Relaxed structures from a DFT study of these cases:
- tetrakis(dimethylamido)hafnium adsorbed on a full inhibitor layer of butyl(dimethylamino)dimethylsilane (bound by SiMe2(nBu)(NMe2) → SiC8H20N* + ½ H2; 2.0 per nm²) on bare W(110)
- the reaction Hf(NMe2)4 → C8H23HfN4* + H* (by C-H scission; Hf(NMe2)4 = tetrakis(dimethylamido)hafnium) at a full inhibitor layer of butyl(dimethylamino)dimethylsilane (bound by SiMe2(nBu)(NMe2) → SiC8H20N* + ½ H2; 2.0 per nm²) on bare W(110)
- the reaction Hf(NMe2)4 → Hf(NMe2)3* + NMe2* (Hf(NMe2)4 = tetrakis(dimethylamido)hafnium) at a full inhibitor layer of butyl(dimethylamino)dimethylsilane (bound by SiMe2(nBu)(NMe2) → SiC8H20N* + ½ H2; 2.0 per nm²) on bare W(110)
- the reaction [C8H20NSi]* + Hf(NMe2)4 → NMe2* + [C8H20NSi]Hf(NMe2)3* (Hf(NMe2)4 = tetrakis(dimethylamido)hafnium) at a full inhibitor layer of butyl(dimethylamino)dimethylsilane (bound by SiMe2(nBu)(NMe2) → SiC8H20N* + ½ H2; 2.0 per nm²) on bare W(110)
- tetrakis(dimethylamido)hafnium adsorbed on a full inhibitor layer of butyl(dimethylamino)dimethylsilane (bound by SiMe2(nBu)(NMe2) → SiC8H20N* + ½ H2; 2.0 per nm²), less one molecule per cell, on bare W(110)
- the reaction Hf(NMe2)4 → Hf(NMe2)3* + NMe2* (Hf(NMe2)4 = tetrakis(dimethylamido)hafnium) at a full inhibitor layer of butyl(dimethylamino)dimethylsilane (bound by SiMe2(nBu)(NMe2) → SiC8H20N* + ½ H2; 2.0 per nm²), less one molecule per cell, on bare W(110)
- the reaction Hf(NMe2)4 → C8H23HfN4* + H* (by C-H scission; Hf(NMe2)4 = tetrakis(dimethylamido)hafnium) at a full inhibitor layer of butyl(dimethylamino)dimethylsilane (bound by SiMe2(nBu)(NMe2) → SiC8H20N* + ½ H2; 2.0 per nm²), less one molecule per cell, on bare W(110)
- the reaction [C8H20NSi]* + Hf(NMe2)4 → NMe2* + [C8H20NSi]Hf(NMe2)3* (Hf(NMe2)4 = tetrakis(dimethylamido)hafnium) at a full inhibitor layer of butyl(dimethylamino)dimethylsilane (bound by SiMe2(nBu)(NMe2) → SiC8H20N* + ½ H2; 2.0 per nm²), less one molecule per cell, on bare W(110)

They can include metastable forms and reference structures, such as a clean host or a free molecule. Learned potentials proposed many of the starting structures, and made any amorphous part.

A slab (C24H64HfN6Si2W84), relaxed in r2SCAN+rVV10 with the first 42 atoms held:
181
Lattice="12.9382 0 0 -5.9863 11.47 0 0 0 30" pbc="T T F"
W 3.862 0.273 6
W 11.586 0.819 6
W 6.373 1.365 6
W 1.159 1.912 6
W 8.883 2.458 6
W 3.669 3.004 6
W -1.545 3.55 6
W 6.179 4.096 6
W 0.965 4.643 6
W 8.69 5.189 6
W 3.476 5.735 6
W -1.738 6.281 6
W 5.986 6.827 6
W 0.772 7.374 6
W 8.497 7.92 6
W 3.283 8.466 6
W -1.931 9.012 6
W 5.793 9.558 6
W 0.579 10.104 6
W -4.635 10.651 6
W 3.09 11.197 6
W 0 0 8.235
W 7.724 0.546 8.235
W 2.51 1.092 8.235
W 10.235 1.639 8.235
W 5.021 2.185 8.235
W -0.193 2.731 8.235
W 7.531 3.277 8.235
W 2.317 3.823 8.235
W 10.042 4.37 8.235
W 4.828 4.916 8.235
W -0.386 5.462 8.235
W 7.338 6.008 8.235
W 2.124 6.554 8.235
W -3.09 7.101 8.235
W 4.635 7.647 8.235
W -0.579 8.193 8.235
W 7.145 8.739 8.235
W 1.931 9.285 8.235
W -3.283 9.832 8.235
W 4.441 10.378 8.235
W -0.772 10.924 8.235
W 3.852 0.263 10.488
W 11.583 0.83 10.478
W 6.367 1.364 10.479
W 1.161 1.902 10.471
W 8.873 2.461 10.478
W 3.678 3.018 10.494
W -1.561 3.544 10.466
W 6.184 4.093 10.475
W 0.961 4.633 10.464
W 8.697 5.194 10.458
W 3.482 5.734 10.466
W -1.721 6.287 10.468
W 5.973 6.814 10.473
W 0.778 7.37 10.465
W 8.5 7.928 10.475
W 3.282 8.471 10.46
W -1.934 9.006 10.488
W 5.801 9.571 10.47
W 0.571 10.091 10.474
W -4.634 10.652 10.465
W 3.096 11.215 10.477
W 7.698 0.529 12.638
W 2.535 1.068 12.628
W -0.15 2.724 12.634
W 7.53 3.308 12.62
W 2.332 3.824 12.635
W 10.014 4.402 12.601
W -0.375 5.428 12.609
W 7.34 6.013 12.632
W 2.158 6.535 12.578
W 4.626 7.674 12.64
W 7.115 8.777 12.594
W 1.956 9.288 12.611
W 4.441 10.413 12.619
W -0.786 10.875 12.635
W 12.911 0.019 12.685
W 10.219 1.655 12.746
W 4.994 2.174 12.687
W -3.146 7.102 12.652
W -0.518 8.165 12.72
W -3.249 9.793 12.723
W 4.816 4.916 12.863
H 6.715 1.958 13.717
H 5.73 6.386 13.715
C 0.225 1.253 14.552
H 0.1 2.398 14.63
C -3.302 8.496 14.62
H -3.419 7.351 14.661
H 2.385 3.417 14.942
H 0.128 5.795 14.851
C 4.803 4.55 14.96
H 1.193 1.15 15.072
H 2.155 5.192 15.103
N -0.474 7.819 15.08
H -4.234 8.748 15.138
N 10.309 1.79 15.166
H 9.612 3.786 15.213
H -1.61 6.027 15.232
H 6.881 9.478 15.152
H 4.53 10.142 15.194
H -0.869 10.883 15.165
H 1.62 7.656 15.302
H 1.014 9.314 15.329
H 8.841 0.262 15.379
H 3.904 1.657 15.425
H -1.565 3.623 15.355
H 5.828 4.608 15.371
C -0.605 6.393 15.438
H 8.241 1.921 15.531
C 2.527 4.297 15.62
Si 11.747 0.81 15.697
C 10.422 3.185 15.656
H 7.401 6.837 15.675
C 0.804 8.293 15.656
C 9.068 1.253 15.777
H 5.137 7.797 15.752
Si -1.876 8.734 15.771
N 3.919 4.434 15.961
C 5.212 10.513 15.981
C 6.357 9.519 16.122
C -1.281 10.454 16.094
H -3.304 11.235 16.122
H 6.163 1.054 16.178
C 4.049 1.379 16.479
H 1.91 4.102 16.505
H -0.358 6.222 16.497
C 5.866 8.134 16.505
H 5.782 2.675 16.642
C 6.972 7.107 16.647
C -2.351 11.391 16.644
H 10.321 3.224 16.749
C 5.506 1.635 16.827
H 0.772 8.257 16.754
H -0.438 10.409 16.792
H 9.16 1.201 16.872
H 7.101 9.865 16.855
H 4.613 10.516 16.904
H 7.527 4.034 17.015
H 3.382 2.018 17.066
H 6.602 6.191 17.116
H 2.442 6.514 17.2
H 7.781 7.475 17.285
C -0.677 1.423 17.408
H -0.288 2.443 17.377
H -2.688 6.986 17.395
H 5.317 8.208 17.446
C -2.272 7.994 17.459
H 3.098 8.092 17.617
H -2.53 11.161 17.702
H 0.132 0.782 17.776
H 5.754 1.39 17.864
H -3.023 8.624 17.948
Hf 4.501 4.607 18.013
C 2.837 7.106 18.031
H 11.456 1.386 18.147
C 7.613 3.951 18.102
H -1.399 7.963 18.119
H 7.975 2.937 18.33
H 8.389 4.662 18.422
N 3.979 6.456 18.629
N 6.352 4.224 18.753
H 2.02 7.256 18.756
H 1.611 4.878 18.97
N 3.199 3.504 19.12
H 1.11 3.194 19.186
H 2.84 1.442 19.426
H 4.536 1.934 19.534
C 1.865 3.942 19.472
H 4.756 8.227 19.481
C 3.514 2.245 19.76
C 4.493 7.195 19.76
C 6.468 4.139 20.197
H 5.393 6.722 20.156
H 6.821 3.146 20.515
H 1.762 4.109 20.555
H 7.174 4.883 20.593
H 3.751 7.261 20.571
H 5.499 4.311 20.678
H 3.42 2.316 20.855

A slab (C24H64HfN6Si2W84), relaxed in r2SCAN+rVV10 with the first 42 atoms held:
181
Lattice="12.9382 0 0 -5.9863 11.47 0 0 0 30" pbc="T T F"
W 3.862 0.273 6
W 11.586 0.819 6
W 6.373 1.365 6
W 1.159 1.912 6
W 8.883 2.458 6
W 3.669 3.004 6
W -1.545 3.55 6
W 6.179 4.096 6
W 0.965 4.643 6
W 8.69 5.189 6
W 3.476 5.735 6
W -1.738 6.281 6
W 5.986 6.827 6
W 0.772 7.374 6
W 8.497 7.92 6
W 3.283 8.466 6
W -1.931 9.012 6
W 5.793 9.558 6
W 0.579 10.104 6
W -4.635 10.651 6
W 3.09 11.197 6
W 0 0 8.235
W 7.724 0.546 8.235
W 2.51 1.092 8.235
W 10.235 1.639 8.235
W 5.021 2.185 8.235
W -0.193 2.731 8.235
W 7.531 3.277 8.235
W 2.317 3.823 8.235
W 10.042 4.37 8.235
W 4.828 4.916 8.235
W -0.386 5.462 8.235
W 7.338 6.008 8.235
W 2.124 6.554 8.235
W -3.09 7.101 8.235
W 4.635 7.647 8.235
W -0.579 8.193 8.235
W 7.145 8.739 8.235
W 1.931 9.285 8.235
W -3.283 9.832 8.235
W 4.441 10.378 8.235
W -0.772 10.924 8.235
W 3.867 0.273 10.496
W 11.588 0.832 10.489
W 6.364 1.358 10.477
W 1.158 1.907 10.469
W 8.886 2.464 10.46
W 3.674 3.014 10.468
W -1.565 3.547 10.468
W 6.18 4.083 10.465
W 0.96 4.641 10.465
W 8.699 5.202 10.474
W 3.468 5.739 10.463
W -1.725 6.292 10.477
W 5.988 6.822 10.475
W 0.768 7.376 10.468
W 8.5 7.919 10.486
W 3.281 8.46 10.457
W -1.929 9.008 10.495
W 5.799 9.563 10.48
W 0.566 10.083 10.466
W -4.637 10.648 10.46
W 3.099 11.214 10.465
W 7.753 0.542 12.56
W 2.487 1.096 12.576
W -0.157 2.748 12.637
W 7.511 3.289 12.598
W 2.371 3.841 12.642
W 10.03 4.381 12.606
W -0.377 5.437 12.605
W 2.167 6.536 12.616
W 7.107 8.749 12.622
W 1.951 9.279 12.587
W 4.469 10.369 12.6
W 12.909 0.02 12.703
W 4.826 4.901 12.659
W 7.291 6.014 12.66
W -3.127 7.125 12.704
W 4.648 7.628 12.666
W -0.54 8.195 12.742
W -3.268 9.826 12.659
W -0.788 10.932 12.722
W 10.236 1.618 12.764
W 5.024 2.18 12.755
N 5.057 0.83 14.503
C 0.296 1.368 14.52
H 0.252 2.529 14.556
C -3.386 8.417 14.609
H -3.155 9.523 14.73
H 3.001 0.389 14.792
H 7.059 1.35 14.901
H 1.289 1.257 14.978
H -0.034 5.839 15.063
N -0.46 7.931 15.116
H 8.553 8.301 15.058
H 8.528 0.106 15.167
N 10.295 1.285 15.197
H 1.394 6.911 15.158
H 1.172 9.268 15.187
H 4.031 10.652 15.2
H 8.638 2.565 15.348
C 3.869 0.75 15.361
C 6.146 1.103 15.447
H 1.922 4.16 15.53
H -2.341 5.296 15.468
C 0.364 6.764 15.5
H 4.565 8.404 15.46
H -0.404 10.005 15.459
C 9.531 0.081 15.587
H 10.181 3.35 15.642
H 8.079 4.908 15.648
Hf 4.494 5.467 15.586
H 6.735 3.789 15.684
C 0.201 9.128 15.676
H 3.671 1.727 15.806
C 9.611 2.442 15.817
Si -2.139 7.742 15.82
H 6.278 10.122 15.767
Si 11.991 1.064 15.858
H 6.333 0.248 16.113
H 5.894 1.963 16.078
H 3.004 8.923 16.098
H 4.013 0.014 16.169
C 7.219 4.59 16.253
C -2.39 5.968 16.325
C 3.895 8.321 16.328
H 2.023 2.658 16.453
C 2.262 3.73 16.486
N 6.283 5.661 16.498
H 0.39 6.629 16.589
N 3.553 6.953 16.612
C 6.26 10.835 16.599
H 9.454 0.001 16.683
N 3.669 3.971 16.697
H -0.738 3.361 16.817
H 9.566 5.872 16.788
H 7.651 7.247 16.773
H 0.363 9.036 16.758
H 9.478 2.299 16.897
H -1.647 5.661 17.065
H -4.618 11.424 17.097
C -0.73 2.344 17.217
H 7.592 4.157 17.198
H 4.396 8.788 17.189
H 5.416 10.551 17.231
H 1.642 4.166 17.287
C 6.844 6.716 17.302
H -4.96 9.726 17.29
H -1.935 9.742 17.296
C -5.392 10.72 17.436
C -2.187 8.688 17.455
H 6.082 7.45 17.564
H 0.235 2.189 17.702
H -3.236 8.696 17.767
C 4.13 3.392 17.937
C 2.866 6.874 17.881
H 1.985 7.534 17.901
H 3.998 2.298 17.952
H 11.438 2.28 17.989
H 5.188 3.611 18.091
H 2.537 5.858 18.095
H 7.273 6.321 18.237
H -0.436 7.6 18.202
C -1.325 8.109 18.593
H 3.519 7.203 18.706
H 3.573 3.789 18.802
C -5.649 10.928 18.926
H -0.139 0.43 19.084
H -1.889 7.331 19.118
H -0.281 9.925 19.056
H 6.56 10.178 19.256
H 2.356 0.069 19.438
C -0.849 9.156 19.595
H -3.953 9.827 19.695
C -4.389 10.825 19.771
H -1.712 9.669 20.029
H 0.895 8.065 20.279
C 0.014 8.557 20.698
H -4.591 11.02 20.826
H -0.543 7.809 21.266
H 0.359 9.319 21.399

A slab (C24H64HfN6Si2W84), relaxed in r2SCAN+rVV10 with the first 42 atoms held:
181
Lattice="12.9382 0 0 -5.9863 11.47 0 0 0 30" pbc="T T F"
W 3.862 0.273 6
W 11.586 0.819 6
W 6.373 1.365 6
W 1.159 1.912 6
W 8.883 2.458 6
W 3.669 3.004 6
W -1.545 3.55 6
W 6.179 4.096 6
W 0.965 4.643 6
W 8.69 5.189 6
W 3.476 5.735 6
W -1.738 6.281 6
W 5.986 6.827 6
W 0.772 7.374 6
W 8.497 7.92 6
W 3.283 8.466 6
W -1.931 9.012 6
W 5.793 9.558 6
W 0.579 10.104 6
W -4.635 10.651 6
W 3.09 11.197 6
W 0 0 8.235
W 7.724 0.546 8.235
W 2.51 1.092 8.235
W 10.235 1.639 8.235
W 5.021 2.185 8.235
W -0.193 2.731 8.235
W 7.531 3.277 8.235
W 2.317 3.823 8.235
W 10.042 4.37 8.235
W 4.828 4.916 8.235
W -0.386 5.462 8.235
W 7.338 6.008 8.235
W 2.124 6.554 8.235
W -3.09 7.101 8.235
W 4.635 7.647 8.235
W -0.579 8.193 8.235
W 7.145 8.739 8.235
W 1.931 9.285 8.235
W -3.283 9.832 8.235
W 4.441 10.378 8.235
W -0.772 10.924 8.235
W 3.873 0.278 10.479
W 11.59 0.834 10.493
W 6.369 1.358 10.474
W 1.153 1.915 10.471
W 8.89 2.462 10.462
W 3.675 3.017 10.463
W -1.557 3.544 10.48
W 6.179 4.085 10.462
W 0.953 4.636 10.479
W 8.698 5.2 10.467
W 3.464 5.741 10.468
W -1.723 6.29 10.475
W 5.986 6.825 10.48
W 0.765 7.374 10.473
W 8.495 7.916 10.482
W 3.279 8.459 10.461
W -1.925 9.009 10.487
W 5.793 9.559 10.482
W 0.568 10.08 10.47
W -4.64 10.642 10.451
W 3.1 11.21 10.467
W 2.511 1.1 12.544
W 7.745 0.538 12.559
W 7.514 3.281 12.597
W 2.345 3.836 12.641
W 10.038 4.375 12.607
W -0.39 5.44 12.611
W 2.151 6.538 12.633
W 1.938 9.275 12.593
W -3.272 9.86 12.61
W 4.466 10.359 12.605
W 5.049 2.186 12.739
W -0.177 2.706 12.726
W 4.811 4.893 12.665
W 7.283 5.987 12.654
W -3.135 7.116 12.665
W 4.652 7.618 12.67
W 7.123 8.725 12.667
W -0.812 10.937 12.724
W 6.931 11.456 12.661
W 10.217 1.637 12.772
W -0.577 8.215 12.761
C -3.673 8.504 14.441
N 4.951 0.863 14.489
H 0.256 0.269 14.64
C 0.124 1.413 14.586
H -3.395 9.606 14.618
H 2.828 0.616 14.664
H 8.249 8.429 14.891
H 6.98 0.938 15.017
H 1.083 1.754 14.995
H -0.304 5.924 15.133
N -0.721 8.011 15.147
H 2.669 11.388 15.105
N 10.132 1.445 15.189
H 4.323 10.81 15.242
C 3.705 0.939 15.258
H 8.246 2.381 15.28
H 1.113 6.979 15.342
H 0.923 9.317 15.349
H 4.552 8.496 15.393
C 6.007 1.049 15.488
H 7.844 5.014 15.545
H -2.628 5.389 15.492
H -0.656 10.088 15.455
C 9.616 0.117 15.582
H 3.564 1.95 15.648
H 9.6 3.457 15.569
Hf 4.343 5.621 15.578
C 0.062 6.841 15.61
H 6.492 3.928 15.72
H 1.767 4.271 15.683
Si -2.459 7.849 15.72
C -0.09 9.207 15.746
C 9.219 2.459 15.762
Si 11.797 1.638 15.906
H 5.951 2.043 15.945
H 2.969 9.091 15.874
H -0.887 4.094 16.049
H 3.714 0.227 16.099
C 7.025 4.742 16.226
C 3.822 8.488 16.217
H 5.922 0.312 16.3
C -2.742 6.113 16.297
N 6.12 5.832 16.495
H 1.949 2.787 16.628
C 2.179 3.863 16.618
N 3.424 7.146 16.559
H 9.5 0.035 16.67
N 3.592 4.119 16.734
H 9.182 6.044 16.684
H -0.009 6.713 16.698
H 9.1 2.314 16.846
C -1.015 3.282 16.763
H 7.434 7.468 16.795
H -0.04 9.134 16.84
H 5.964 10.795 16.84
H -2.364 9.939 17.038
H -2.06 5.86 17.109
H 4.279 9.005 17.077
H 1.285 0.252 17.171
H 7.458 4.337 17.158
C 12.06 0.334 17.254
C 6.674 6.87 17.322
C -2.676 8.916 17.264
H -0.148 3.269 17.42
H 11.051 3.495 17.381
H -3.76 8.986 17.424
H 1.618 4.309 17.457
H 5.89 7.554 17.65
C 2.705 7.128 17.811
H 1.815 7.774 17.777
C 0.5 0.455 17.912
H 3.998 2.43 17.939
C 4.133 3.524 17.933
H 11.287 0.433 18.028
H 5.197 3.74 18.025
H 2.385 6.119 18.066
H 7.156 6.451 18.219
H 0.672 1.482 18.255
H -1.123 7.804 18.342
H 3.336 7.504 18.633
C -2.005 8.419 18.561
H 3.63 3.909 18.836
H 7.558 9.955 18.774
H -3.349 6.769 18.892
H -1.627 9.271 19.138
C -5.29 10.996 19.106
H -3.126 11.093 19.079
C -2.941 7.613 19.455
H -3.799 8.24 19.722
C -3.948 11.225 19.787
H 6.836 11.158 19.823
H 2.104 0.774 20.178
H -1.416 6.45 20.463
H -3.786 10.537 20.62
C -2.251 7.108 20.714
H -1.85 7.939 21.3
H -2.936 6.549 21.353

A slab (C16H40N2Si2W84), relaxed in r2SCAN+rVV10 with the first 42 atoms held:
144
Lattice="12.9382 0 0 -5.9863 11.47 0 0 0 27.5" pbc="T T F"
W 3.862 0.273 6
W 11.586 0.819 6
W 6.373 1.365 6
W 1.159 1.912 6
W 8.883 2.458 6
W 3.669 3.004 6
W -1.545 3.55 6
W 6.179 4.096 6
W 0.965 4.643 6
W 8.69 5.189 6
W 3.476 5.735 6
W -1.738 6.281 6
W 5.986 6.827 6
W 0.772 7.374 6
W 8.497 7.92 6
W 3.283 8.466 6
W -1.931 9.012 6
W 5.793 9.558 6
W 0.579 10.104 6
W -4.635 10.651 6
W 3.09 11.197 6
W 0 0 8.235
W 7.724 0.546 8.235
W 2.51 1.092 8.235
W 10.235 1.639 8.235
W 5.021 2.185 8.235
W -0.193 2.731 8.235
W 7.531 3.277 8.235
W 2.317 3.823 8.235
W 10.042 4.37 8.235
W 4.828 4.916 8.235
W -0.386 5.462 8.235
W 7.338 6.008 8.235
W 2.124 6.554 8.235
W -3.09 7.101 8.235
W 4.635 7.647 8.235
W -0.579 8.193 8.235
W 7.145 8.739 8.235
W 1.931 9.285 8.235
W -3.283 9.832 8.235
W 4.441 10.378 8.235
W -0.772 10.924 8.235
W 3.871 0.283 10.464
W 11.585 0.829 10.478
W 6.381 1.37 10.468
W 1.16 1.915 10.477
W 8.886 2.456 10.475
W 3.671 3.007 10.478
W -1.559 3.54 10.47
W 6.183 4.093 10.474
W 0.958 4.64 10.473
W 8.697 5.192 10.474
W 3.473 5.738 10.474
W -1.724 6.291 10.471
W 5.985 6.823 10.478
W 0.768 7.375 10.475
W 8.496 7.917 10.478
W 3.275 8.462 10.468
W -1.93 9.003 10.478
W 5.785 9.549 10.464
W 0.571 10.09 10.478
W -4.634 10.651 10.456
W 3.098 11.212 10.479
W 7.722 0.547 12.614
W 5.009 2.202 12.646
W 7.533 3.276 12.638
W 2.345 3.867 12.637
W 10.039 4.372 12.604
W -0.386 5.458 12.604
W 7.309 5.964 12.638
W 2.123 6.556 12.635
W 4.646 7.629 12.644
W 1.932 9.284 12.614
W -3.265 9.894 12.592
W 4.455 10.357 12.618
W -0.787 10.944 12.618
W 6.936 11.408 12.59
W 2.509 1.125 12.676
W -0.16 2.715 12.66
W 4.827 4.916 12.659
W -3.122 7.114 12.662
W 7.146 8.706 12.673
W 10.255 1.621 12.786
W -0.599 8.212 12.784
C 0.529 1.282 14.344
C -3.805 8.549 14.346
H 0.271 0.168 14.547
H -3.55 9.664 14.546
H 1.561 1.364 14.783
H 8.104 8.467 14.79
N 10.536 1.493 15.189
N -0.865 8.298 15.198
H -1.029 10.423 15.303
H 4.829 10.848 15.255
H 3.144 11.394 15.349
H -0.922 4.328 15.449
H -2.592 5.517 15.448
H 0.621 9.787 15.381
H 9.802 3.462 15.524
H -0.223 6.289 15.463
H 1.057 7.498 15.547
H 8.593 2.186 15.635
C 10.149 0.142 15.674
Si -0.671 1.878 15.671
Si -2.611 7.976 15.688
C -0.407 9.618 15.708
C 0.023 7.284 15.828
C 9.626 2.448 15.876
C -0.457 3.655 16.165
H 0.613 3.881 16.167
C -2.875 6.219 16.231
H 8.991 6.089 16.408
H 10.197 0.085 16.768
H -0.447 9.656 16.804
H -0.064 7.303 16.923
H -2.806 10.115 16.902
H 1.897 0.968 16.995
H 9.763 2.407 16.967
H 6.631 11.267 17.003
H -2.335 5.98 17.15
C -0.257 0.871 17.215
H -0.86 3.845 17.165
H -4.128 9.04 17.24
C -3.032 9.076 17.163
C 1.14 1.2 17.755
H 1.228 2.276 17.945
H 11.936 1.072 17.997
H -1.488 8.137 18.401
C -2.421 8.698 18.527
H 3.64 0.553 18.779
H 9.222 7.003 18.833
H -4.578 10.843 18.852
C 1.49 0.449 19.036
H -2.143 9.603 19.078
C -3.365 7.873 19.396
C 2.887 0.787 19.538
H -4.256 8.472 19.611
H 0.748 0.687 19.806
H 2.976 1.851 19.767
H 3.138 0.229 20.442
H -1.855 6.778 20.5
C -2.717 7.42 20.696
H -3.414 6.861 21.321
H -2.362 8.276 21.276

A slab (C16H40N2Si2W84), relaxed in r2SCAN+rVV10 with the first 42 atoms held:
144
Lattice="12.9382 0 0 -5.9863 11.47 0 0 0 27.5" pbc="T T F"
W 3.862 0.273 6
W 11.586 0.819 6
W 6.373 1.365 6
W 1.159 1.912 6
W 8.883 2.458 6
W 3.669 3.004 6
W -1.545 3.55 6
W 6.179 4.096 6
W 0.965 4.643 6
W 8.69 5.189 6
W 3.476 5.735 6
W -1.738 6.281 6
W 5.986 6.827 6
W 0.772 7.374 6
W 8.497 7.92 6
W 3.283 8.466 6
W -1.931 9.012 6
W 5.793 9.558 6
W 0.579 10.104 6
W -4.635 10.651 6
W 3.09 11.197 6
W 0 0 8.235
W 7.724 0.546 8.235
W 2.51 1.092 8.235
W 10.235 1.639 8.235
W 5.021 2.185 8.235
W -0.193 2.731 8.235
W 7.531 3.277 8.235
W 2.317 3.823 8.235
W 10.042 4.37 8.235
W 4.828 4.916 8.235
W -0.386 5.462 8.235
W 7.338 6.008 8.235
W 2.124 6.554 8.235
W -3.09 7.101 8.235
W 4.635 7.647 8.235
W -0.579 8.193 8.235
W 7.145 8.739 8.235
W 1.931 9.285 8.235
W -3.283 9.832 8.235
W 4.441 10.378 8.235
W -0.772 10.924 8.235
W -4.639 10.655 10.449
W 3.861 0.271 10.483
W 11.589 0.825 10.482
W 6.374 1.366 10.468
W 1.158 1.909 10.478
W 8.882 2.457 10.468
W 3.671 3.01 10.467
W -1.557 3.54 10.479
W 6.18 4.097 10.471
W 0.956 4.639 10.468
W 8.691 5.191 10.473
W 3.477 5.736 10.472
W -1.728 6.288 10.476
W 5.986 6.827 10.474
W 0.783 7.375 10.467
W 8.499 7.927 10.477
W 3.281 8.47 10.471
W -1.922 9.003 10.482
W 5.801 9.566 10.471
W 0.578 10.094 10.482
W 3.1 11.208 10.482
W 7.708 0.555 12.62
W 2.56 1.094 12.625
W 5.024 2.203 12.642
W 7.508 3.299 12.614
W 2.354 3.832 12.636
W 10.039 4.376 12.627
W 4.824 4.924 12.644
W -0.378 5.432 12.626
W 7.336 6.018 12.645
W 2.112 6.551 12.61
W 4.639 7.641 12.626
W 7.146 8.745 12.616
W -3.26 9.843 12.637
W 4.464 10.387 12.622
W -0.745 10.961 12.645
W 12.928 0.01 12.679
W 10.209 1.64 12.748
W -0.134 2.724 12.654
W -3.11 7.057 12.659
W -0.609 8.207 12.698
W 1.927 9.293 12.657
C -2.255 8.4 14.322
C 0.17 1.207 14.574
H -2.924 7.523 14.648
H -2.939 9.301 14.566
H 0.096 2.346 14.68
H 2.116 8.611 14.866
H 4.539 10.032 15.022
H 1.13 1.044 15.085
N 10.25 1.709 15.128
H 9.548 3.705 15.207
H 8.799 0.168 15.311
H 1.334 6.315 15.323
H 6.941 9.352 15.315
H 8.159 1.818 15.422
H -1.63 3.549 15.364
H -0.902 11.013 15.389
H 5.106 7.685 15.509
C 10.356 3.099 15.644
Si 11.682 0.717 15.682
C 8.992 1.167 15.704
H 3.455 1.441 15.684
H 1.258 9.981 15.658
H 7.472 6.911 15.839
C 1.551 8.941 15.784
Si -1.218 8.626 15.93
C 5.138 10.404 15.879
N 0.421 8.091 16.023
H -3.389 10.68 16.122
C 0.804 6.709 16.209
C 6.237 9.383 16.166
C -1.23 10.466 16.291
H -0.071 6.075 16.365
C 5.68 7.984 16.401
H 2.29 8.862 16.594
C 3.382 1.108 16.73
H 10.243 3.117 16.735
C 6.761 6.951 16.672
H 4.429 10.408 16.72
H 9.049 1.127 16.802
H 6.338 5.951 16.787
C -2.571 11.048 16.757
H -2.296 6.603 16.91
H 6.834 9.694 17.034
H -0.46 10.666 17.044
H 2.407 1.449 17.095
H 5.473 1.553 17.116
H 1.475 6.604 17.071
C -2.193 7.653 17.196
H 4.962 8.013 17.229
H -3.206 8.058 17.269
C 12.122 1.26 17.431
C 4.489 1.775 17.534
H -0.416 2.275 17.467
H 4.371 2.86 17.525
H 7.319 7.192 17.581
H -0.038 0.592 17.812
H -2.788 10.69 17.771
H 11.278 1.198 18.124
H -1.731 7.695 18.185
H 4.48 1.442 18.576
